Relaxed surfaces of In7Nb12C12Ta12 (P-6m2)

Miller indices refer to the conventional cell with roughly a = 3.1 Å, c = 76.0 Å. A slab's termination, or an adsorbate's site, needn't be the most stable one. Unless it was free, the lattice is the bulk crystal's, which may come from another functional.

A (0001) slab (12 C, 7 In, 12 Nb and 12 Ta atoms), relaxed in RPBE:
43
Lattice="3.1651 0 0 -1.5826 2.7411 0 0 0 89.0077" pbc="T T F"
In 1.583 0.914 7.414
Nb 0 1.827 9.92
C 0 0 11.167
Ta 1.583 0.914 12.385
Ta 0 1.827 14.869
C 0 0 16.09
Nb 1.583 0.914 17.34
In 0 1.827 19.8
Nb 1.583 0.914 22.262
C 0 0 23.512
Ta 0 1.827 24.732
Ta 1.583 0.914 27.221
C 0 0 28.441
Nb 0 1.827 29.691
In 1.583 0.914 32.151
Nb 0 1.827 34.613
C 0 0 35.862
Ta 1.583 0.914 37.083
Ta 0 1.827 39.572
C 0 0 40.793
Nb 1.583 0.914 42.042
In 0 1.827 44.504
Nb 1.583 0.914 46.965
C 0 0 48.215
Ta 0 1.827 49.436
Ta 1.583 0.914 51.925
C 0 0 53.145
Nb 0 1.827 54.395
In 1.583 0.914 56.857
Nb 0 1.827 59.317
C 0 0 60.567
Ta 1.583 0.914 61.787
Ta 0 1.827 64.276
C 0 0 65.496
Nb 1.583 0.914 66.746
In 0 1.827 69.207
Nb 1.583 0.914 71.668
C 0 0 72.918
Ta 0 1.827 74.139
Ta 1.583 0.914 76.622
C 0 0 77.841
Nb 0 1.827 79.087
In 1.583 0.914 81.594

A (0001) slab with CO added as an adsorbate (37 C, 21 In, 36 Nb, 1 O and 36 Ta atoms), relaxed in RPBE with the first 123 atoms held:
131
Lattice="0 5.4821 0 -4.7477 2.7411 0 0 0 89.0077" pbc="T T F"
In -1.583 0.914 6.164
In -3.165 3.655 6.164
In 0 3.655 6.164
Nb -3.165 1.827 8.67
Nb 0 1.827 8.67
Nb -1.583 4.568 8.67
C 0 0 9.917
C -1.583 2.741 9.917
C -3.165 5.482 9.917
Ta -1.583 0.914 11.135
Ta -3.165 3.655 11.135
Ta 0 3.655 11.135
Ta -3.165 1.827 13.619
Ta 0 1.827 13.619
Ta -1.583 4.568 13.619
C 0 0 14.84
C -1.583 2.741 14.84
C -3.165 5.482 14.84
Nb -1.583 0.914 16.09
Nb -3.165 3.655 16.09
Nb 0 3.655 16.09
In -3.165 1.827 18.55
In 0 1.827 18.55
In -1.583 4.568 18.55
Nb -1.583 0.914 21.012
Nb -3.165 3.655 21.012
Nb 0 3.655 21.012
C 0 0 22.262
C -1.583 2.741 22.262
C -3.165 5.482 22.262
Ta -3.165 1.827 23.482
Ta 0 1.827 23.482
Ta -1.583 4.568 23.482
Ta -1.583 0.914 25.971
Ta -3.165 3.655 25.971
Ta 0 3.655 25.971
C 0 0 27.191
C -1.583 2.741 27.191
C -3.165 5.482 27.191
Nb -3.165 1.827 28.441
Nb 0 1.827 28.441
Nb -1.583 4.568 28.441
In -1.583 0.914 30.901
In -3.165 3.655 30.901
In 0 3.655 30.901
Nb -3.165 1.827 33.363
Nb 0 1.827 33.363
Nb -1.583 4.568 33.363
C 0 0 34.612
C -1.583 2.741 34.612
C -3.165 5.482 34.612
Ta -1.583 0.914 35.833
Ta -3.165 3.655 35.833
Ta 0 3.655 35.833
Ta -3.165 1.827 38.322
Ta 0 1.827 38.322
Ta -1.583 4.568 38.322
C 0 0 39.543
C -1.583 2.741 39.543
C -3.165 5.482 39.543
Nb -1.583 0.914 40.792
Nb -3.165 3.655 40.792
Nb 0 3.655 40.792
In -3.165 1.827 43.254
In 0 1.827 43.254
In -1.583 4.568 43.254
Nb -1.583 0.914 45.715
Nb -3.165 3.655 45.715
Nb 0 3.655 45.715
C 0 0 46.965
C -1.583 2.741 46.965
C -3.165 5.482 46.965
Ta -3.165 1.827 48.186
Ta 0 1.827 48.186
Ta -1.583 4.568 48.186
Ta -1.583 0.914 50.675
Ta -3.165 3.655 50.675
Ta 0 3.655 50.675
C 0 0 51.895
C -1.583 2.741 51.895
C -3.165 5.482 51.895
Nb -3.165 1.827 53.145
Nb 0 1.827 53.145
Nb -1.583 4.568 53.145
In -1.583 0.914 55.607
In -3.165 3.655 55.607
In 0 3.655 55.607
Nb -3.165 1.827 58.067
Nb 0 1.827 58.067
Nb -1.583 4.568 58.067
C 0 0 59.317
C -1.583 2.741 59.317
C -3.165 5.482 59.317
Ta -1.583 0.914 60.537
Ta -3.165 3.655 60.537
Ta 0 3.655 60.537
Ta -3.165 1.827 63.026
Ta 0 1.827 63.026
Ta -1.583 4.568 63.026
C 0 0 64.246
C -1.583 2.741 64.246
C -3.165 5.482 64.246
Nb -1.583 0.914 65.496
Nb -3.165 3.655 65.496
Nb 0 3.655 65.496
In -3.165 1.827 67.957
In 0 1.827 67.957
In -1.583 4.568 67.957
Nb -1.583 0.914 70.418
Nb -3.165 3.655 70.418
Nb 0 3.655 70.418
C 0 0 71.668
C -1.583 2.741 71.668
C -3.165 5.482 71.668
Ta -3.165 1.827 72.889
Ta 0 1.827 72.889
Ta -1.583 4.568 72.889
Ta -1.583 0.914 75.372
Ta -3.165 3.655 75.372
Ta 0 3.655 75.372
C 0 0 76.591
C -1.583 2.741 76.591
C -3.165 5.482 76.591
Nb -3.166 1.828 77.834
Nb -4.747 4.569 77.834
Nb -1.583 4.568 77.834
In -1.582 0.914 80.34
In -3.165 3.655 80.349
In 0 3.655 80.349
C -2.881 1.664 85.243
O -3.738 2.158 85.81
